Relaxed structures from a DFT study of these cases:
- V (Im-3m)
- pseudomorphic V on Ta(110)

They can include metastable forms and reference structures, such as a clean host or a free molecule. Learned potentials proposed many of the starting structures, and made any amorphous part.

Whole layers (Ta8V, net moment 2.2 μB), relaxed in r2SCAN+rVV10 with the first 2 atoms held:
9
Lattice="2.8529 0 0 1.9019 2.6897 0 0 0 38.3" pbc="T T F"
Ta 0 0 2
Ta 0.951 1.345 4.329
Ta 0 0 6.642
Ta 0.951 1.345 8.976
Ta 1.902 2.689 11.306
Ta 0.951 1.345 13.639
Ta 0 0 15.961
Ta 0.951 1.345 18.327
V 0 0 20.364

Whole layers (Ta8V, net moment 1 μB), relaxed in PBEsol with the first 2 atoms held:
9
Lattice="2.8418 0 0 1.8946 2.6793 0 0 0 38.1522" pbc="T T F"
Ta 0 0 1.992
Ta 0.947 1.34 4.313
Ta 0 0 6.616
Ta 0.947 1.34 8.937
Ta 0 0 11.256
Ta 0.947 1.34 13.577
Ta 0 0 15.885
Ta 0.947 1.34 18.23
V 0 0 20.186

Whole layers (Ta8V, net moment 1.1 μB), relaxed in rev-vdW-DF2 with the first 2 atoms held:
9
Lattice="2.8583 0 0 1.9055 2.6948 0 0 0 38.3732" pbc="T T F"
Ta 0 0 2.004
Ta 0.953 1.347 4.338
Ta 0 0 6.654
Ta 0.953 1.347 8.988
Ta 0 0 11.321
Ta 0.953 1.347 13.656
Ta 0 0 15.978
Ta 0.953 1.347 18.336
V 0 0 20.308

Whole layers (Ta8V, net moment 1.8 μB), relaxed in RPBE with the first 2 atoms held:
9
Lattice="2.8918 0 0 1.9279 2.7264 0 0 0 38.8232" pbc="T T F"
Ta 0 0 2.027
Ta 0.964 1.363 4.388
Ta 1.928 2.726 6.733
Ta 0.964 1.363 9.097
Ta 1.928 2.726 11.459
Ta 0.964 1.363 13.824
Ta 1.928 2.726 16.177
Ta 0.965 1.362 18.571
V 1.929 2.726 20.595

Whole layers (Ta8V2, net moment 1.5 μB), relaxed in r2SCAN+rVV10 with the first 2 atoms held:
10
Lattice="2.8529 0 0 1.9019 2.6897 0 0 0 38.3" pbc="T T F"
Ta 0 0 2
Ta 0.951 1.345 4.329
Ta 2.852 0.001 6.643
Ta 3.802 1.345 8.977
Ta 2.85 0.001 11.304
Ta 3.8 1.345 13.639
Ta 2.849 0.001 15.97
Ta 3.8 1.346 18.293
V 2.849 0.002 20.427
V 3.798 1.35 22.238

Whole layers (Ta8V2), relaxed in PBEsol with the first 2 atoms held:
10
Lattice="2.8418 0 0 1.8946 2.6793 0 0 0 38.1522" pbc="T T F"
Ta 0 0 1.992
Ta 0.947 1.34 4.313
Ta 2.842 0 6.617
Ta 3.789 1.34 8.939
Ta 2.841 0 11.255
Ta 3.788 1.34 13.577
Ta 2.84 0 15.902
Ta 3.787 1.34 18.198
V 4.734 2.679 20.319
V 3.786 1.338 21.985

Whole layers (Ta8V2), relaxed in rev-vdW-DF2 with the first 2 atoms held:
10
Lattice="2.8583 0 0 1.9055 2.6948 0 0 0 38.3732" pbc="T T F"
Ta 0 0 2.004
Ta 0.953 1.347 4.338
Ta 0 0 6.655
Ta 3.81 1.347 8.99
Ta 4.762 2.694 11.321
Ta 3.809 1.347 13.657
Ta 4.761 2.694 15.995
Ta 3.808 1.347 18.305
V 2.854 0 20.439
V 3.807 1.346 22.115

Whole layers (Ta8V2, net moment 1.1 μB), relaxed in RPBE with the first 2 atoms held:
10
Lattice="2.8918 0 0 1.9279 2.7264 0 0 0 38.8232" pbc="T T F"
Ta 0 0 2.027
Ta 0.964 1.363 4.388
Ta 0 0 6.734
Ta 0.964 1.363 9.098
Ta 0 0 11.457
Ta 0.964 1.363 13.822
Ta 1.928 2.726 16.188
Ta 0.964 1.363 18.532
V 0 0 20.702
V 3.855 1.363 22.457

Whole layers (Ta8V3, net moment 2.1 μB), relaxed in r2SCAN+rVV10 with the first 2 atoms held:
11
Lattice="2.8529 0 0 1.9019 2.6897 0 0 0 38.3" pbc="T T F"
Ta 0 0 2
Ta 0.951 1.345 4.329
Ta 2.852 0 6.643
Ta 3.802 1.345 8.977
Ta 2.85 0.001 11.306
Ta 3.8 1.345 13.64
Ta 2.848 0 15.966
Ta 3.799 1.345 18.311
V 2.848 0.001 20.389
V 3.799 1.346 22.253
V 2.848 0.002 24.057

Whole layers (Ta8V3), relaxed in PBEsol with the first 2 atoms held:
11
Lattice="2.8418 0 0 1.8946 2.6793 0 0 0 38.1522" pbc="T T F"
Ta 0 0 1.992
Ta 0.947 1.34 4.313
Ta 0.001 0 6.615
Ta 0.949 1.339 8.937
Ta 1.897 2.679 11.255
Ta 0.95 1.339 13.573
Ta 1.897 2.678 15.89
Ta 0.951 1.34 18.226
V 0.004 0.001 20.268
V 0.951 1.341 22.091
V 0.003 0.002 23.758

Whole layers (Ta8V3), relaxed in rev-vdW-DF2 with the first 2 atoms held:
11
Lattice="2.8583 0 0 1.9055 2.6948 0 0 0 38.3732" pbc="T T F"
Ta 0 0 2.004
Ta 0.953 1.347 4.338
Ta 1.905 2.694 6.654
Ta 0.953 1.344 8.99
Ta 1.906 2.69 11.321
Ta 0.953 1.341 13.654
Ta 1.907 2.688 15.985
Ta 0.954 1.339 18.337
V 1.907 2.687 20.389
V 0.955 1.339 22.223
V 1.908 2.687 23.902

Whole layers (Ta8V3, net moment 1.3 μB), relaxed in RPBE with the first 2 atoms held:
11
Lattice="2.8918 0 0 1.9279 2.7264 0 0 0 38.8232" pbc="T T F"
Ta 0 0 2.027
Ta 0.964 1.363 4.388
Ta 0 0 6.733
Ta 0.964 1.363 9.099
Ta 0 0 11.459
Ta 0.964 1.363 13.822
Ta 1.927 2.726 16.18
Ta 0.964 1.363 18.562
V 0.002 0.002 20.658
V 0.967 1.367 22.547
V 0.003 0.004 24.298

Whole layers (Ta8V), relaxed in r2SCAN+rVV10 with the first 2 atoms held:
9
Lattice="2.8529 0 0 1.9019 2.6897 0 0 0 38.3" pbc="T T F"
Ta 0 0 2
Ta 0.951 1.345 4.329
Ta 0 0 6.641
Ta 0.951 1.345 8.976
Ta 0 0 11.305
Ta 0.951 1.345 13.639
Ta 0.001 0 15.967
V 0.951 1.345 18.055
Ta 0.001 0 20.031

Whole layers (Ta8V), relaxed in PBEsol with the first 2 atoms held:
9
Lattice="2.8418 0 0 1.8946 2.6793 0 0 0 38.1522" pbc="T T F"
Ta 0 0 1.992
Ta 0.947 1.34 4.313
Ta 2.842 0 6.615
Ta 0.947 1.34 8.938
Ta 0 0 11.256
Ta 3.789 1.34 13.581
Ta 2.842 0.001 15.893
V 3.789 1.341 17.98
Ta 2.841 0.001 19.945

Whole layers (Ta8V), relaxed in rev-vdW-DF2 with the first 2 atoms held:
9
Lattice="2.8583 0 0 1.9055 2.6948 0 0 0 38.3732" pbc="T T F"
Ta 0 0 2.004
Ta 0.953 1.347 4.338
Ta 0 0 6.653
Ta 0.953 1.347 8.99
Ta 0 0 11.322
Ta 0.953 1.347 13.66
Ta 2.858 0 15.985
V 3.811 1.348 18.082
Ta 2.858 0 20.056

Whole layers (Ta8V), relaxed in RPBE with the first 2 atoms held:
9
Lattice="2.8918 0 0 1.9279 2.7264 0 0 0 38.8232" pbc="T T F"
Ta 0 0 2.027
Ta 0.964 1.363 4.388
Ta 2.891 0.001 6.732
Ta 0.964 1.363 9.099
Ta 1.929 2.726 11.46
Ta 0.964 1.362 13.828
Ta 2.892 0 16.185
V 3.854 1.364 18.32
Ta 2.891 0.001 20.322
